Relaxed point defects in Zr8N7 (Fm-3m)

Each is one defect in a periodic cell, named by the atoms that it adds and removes. Nearby atoms may have rearranged, and its site needn't be the most stable one. Unless it was free, the lattice is the bulk crystal's, which may come from another functional.

Cu in place of one Zr atom (CuN42Zr47), relaxed in r2SCAN:
90
Lattice="9.1777 -4.5889 4.5889 18.3555 0 0 13.7666 -4.5889 18.3555" pbc="T T T"
Cu 1.542 -0.007 0.007
N 4.681 -0.001 0.001
Zr 11.524 -0.001 0.001
Zr 16.024 -0.002 0.002
Zr 20.668 -2.247 2.247
N 4.593 -2.291 2.291
Zr 6.883 -2.289 2.289
N 9.186 -2.302 2.302
Zr 11.497 -2.341 2.341
N 13.776 -2.298 2.298
Zr 16.062 -2.301 2.301
N 18.363 -2.286 2.286
Zr 16.091 -4.586 4.586
N 22.958 -4.588 4.588
Zr 13.744 -2.387 4.588
N 6.889 -2.295 4.581
N 16.062 -2.291 4.587
N 20.655 -2.287 4.573
Zr 22.944 -2.34 4.59
Zr 9.209 -2.248 4.587
N 11.504 -2.241 4.591
Zr 18.374 -2.245 4.588
Zr 13.745 -4.591 6.793
Zr 22.941 -4.586 6.837
Zr 11.486 -2.34 6.836
N 11.503 -4.587 6.937
N 16.065 -4.594 6.882
Zr 18.376 -4.595 6.924
N 20.655 -4.604 6.889
N 25.243 -4.594 6.887
Zr 27.561 -4.585 6.939
Zr 6.894 -2.297 6.877
N 9.19 -2.302 6.877
N 13.765 -2.302 6.878
Zr 16.055 -2.31 6.868
N 18.359 -2.29 6.886
Zr 20.662 -2.29 6.89
N 22.961 -2.296 6.879
Zr 11.419 -4.586 9.228
Zr 16.115 -4.587 9.174
N 18.365 -4.587 9.177
Zr 25.289 -4.589 9.183
N 27.533 -4.582 9.189
Zr 20.607 -4.541 9.177
Zr 9.184 -2.336 9.176
N 11.473 -2.3 9.17
N 16.062 -2.312 9.166
Zr 18.365 -2.341 9.179
Zr 18.37 -4.593 11.427
Zr 27.529 -4.587 11.43
N 11.473 -4.577 11.49
Zr 13.776 -4.59 11.519
N 16.072 -4.593 11.455
N 20.659 -4.603 11.465
Zr 22.95 -4.587 11.513
N 25.24 -4.581 11.478
Zr 16.019 -4.588 13.719
N 16.07 -6.876 13.781
N 29.839 -6.866 13.771
Zr 22.94 -6.841 13.765
Zr 32.137 -6.838 13.771
N 13.776 -4.588 13.764
Zr 20.7 -4.594 13.766
N 22.944 -4.6 13.76
Zr 25.185 -4.639 13.763
Zr 29.882 -4.585 13.765
Zr 13.798 -4.587 16.014
N 16.093 -4.591 16.008
Zr 22.963 -4.588 16.011
N 18.354 -6.878 16.069
Zr 20.643 -6.868 16.076
N 22.948 -6.886 16.057
Zr 25.251 -6.89 16.057
N 27.55 -6.879 16.062
Zr 29.838 -6.877 16.064
N 32.134 -6.877 16.069
Zr 34.43 -6.836 16.107
N 20.651 -4.587 16.058
N 25.244 -4.573 16.054
Zr 27.532 -4.59 16.106
N 29.834 -4.581 16.062
Zr 18.333 -4.588 16.154
N 20.654 -6.882 18.361
Zr 22.965 -6.924 18.362
N 25.244 -6.889 18.371
N 29.832 -6.887 18.36
Zr 32.15 -6.939 18.352
N 34.447 -6.937 18.353
Zr 18.334 -6.793 18.357
Zr 27.529 -6.837 18.353

Cu in place of one N atom (CuN41Zr48), relaxed in r2SCAN:
90
Lattice="9.1777 -4.5889 4.5889 18.3555 0 0 13.7666 -4.5889 18.3555" pbc="T T T"
N 4.6 -2.296 2.296
Zr 6.897 -2.291 2.309
N 9.18 -2.285 2.303
Zr 11.463 -2.279 2.297
N 13.761 -2.292 2.293
N 18.358 -2.269 2.319
Zr 11.525 -4.569 4.593
N 13.769 -4.586 4.591
Zr 16.014 -4.584 4.608
Zr 20.695 -4.589 4.605
N 22.947 -4.585 4.593
Zr 25.199 -4.572 4.589
N 6.886 -2.293 4.59
N 11.469 -2.294 4.59
Zr 13.772 -2.343 4.571
N 16.063 -2.292 4.59
N 20.658 -2.292 4.59
Zr 22.949 -2.343 4.586
Zr 9.178 -2.243 4.594
Zr 18.356 -2.243 4.609
Zr 13.767 -4.606 6.834
Zr 22.945 -4.591 6.834
N 11.474 -4.588 6.884
N 16.069 -4.587 6.883
Zr 18.36 -4.584 6.935
N 20.652 -4.588 6.885
N 25.235 -4.587 6.886
Zr 27.538 -4.568 6.934
Zr 6.875 -2.295 6.87
N 9.172 -2.29 6.883
Zr 11.494 -2.265 6.903
N 13.769 -2.317 6.86
Zr 16.045 -2.274 6.912
N 18.367 -2.294 6.887
Zr 20.664 -2.307 6.882
N 22.947 -2.3 6.877
Zr 11.425 -4.605 9.175
Zr 16.106 -4.602 9.181
N 18.358 -4.59 9.176
Zr 20.61 -4.586 9.164
Zr 25.291 -4.59 9.161
N 27.536 -4.589 9.177
Zr 13.771 -2.414 9.179
Zr 9.164 -2.344 9.182
N 11.452 -2.315 9.178
N 16.089 -2.309 9.185
Zr 18.374 -2.342 9.18
Zr 18.343 -4.586 11.424
Zr 22.946 -4.586 11.352
Zr 27.553 -4.584 11.421
Zr 13.769 -4.605 11.515
N 16.072 -4.589 11.489
N 20.628 -4.582 11.457
N 25.265 -4.588 11.452
N 29.827 -4.596 11.483
N 16.068 -6.872 13.759
N 29.823 -6.865 13.766
Zr 32.125 -6.84 13.75
N 13.769 -4.587 13.767
Zr 16.007 -4.59 13.769
Zr 20.532 -4.589 13.769
Cu 22.948 -4.587 13.768
Zr 25.364 -4.586 13.767
Zr 29.887 -4.585 13.765
Zr 20.684 -6.861 16.041
Zr 25.209 -6.862 16.042
N 32.127 -6.861 16.041
Zr 13.77 -4.57 16.02
N 29.823 -4.585 16.045
N 18.358 -6.881 16.062
N 22.945 -6.903 16.083
N 27.536 -6.882 16.063
Zr 29.863 -6.902 16.082
Zr 34.389 -6.902 16.082
N 16.068 -4.579 16.052
Zr 18.341 -4.59 16.113
N 20.63 -4.587 16.084
N 25.267 -4.593 16.079
Zr 27.551 -4.589 16.111
Zr 22.949 -4.588 16.184
N 20.649 -6.891 18.365
Zr 22.947 -6.923 18.374
N 25.25 -6.898 18.358
N 29.806 -6.866 18.351
N 34.442 -6.86 18.357
Zr 18.375 -6.83 18.353
Zr 27.521 -6.833 18.355
Zr 32.124 -6.76 18.356
Zr 29.849 -6.901 20.623
Zr 34.401 -6.909 20.632
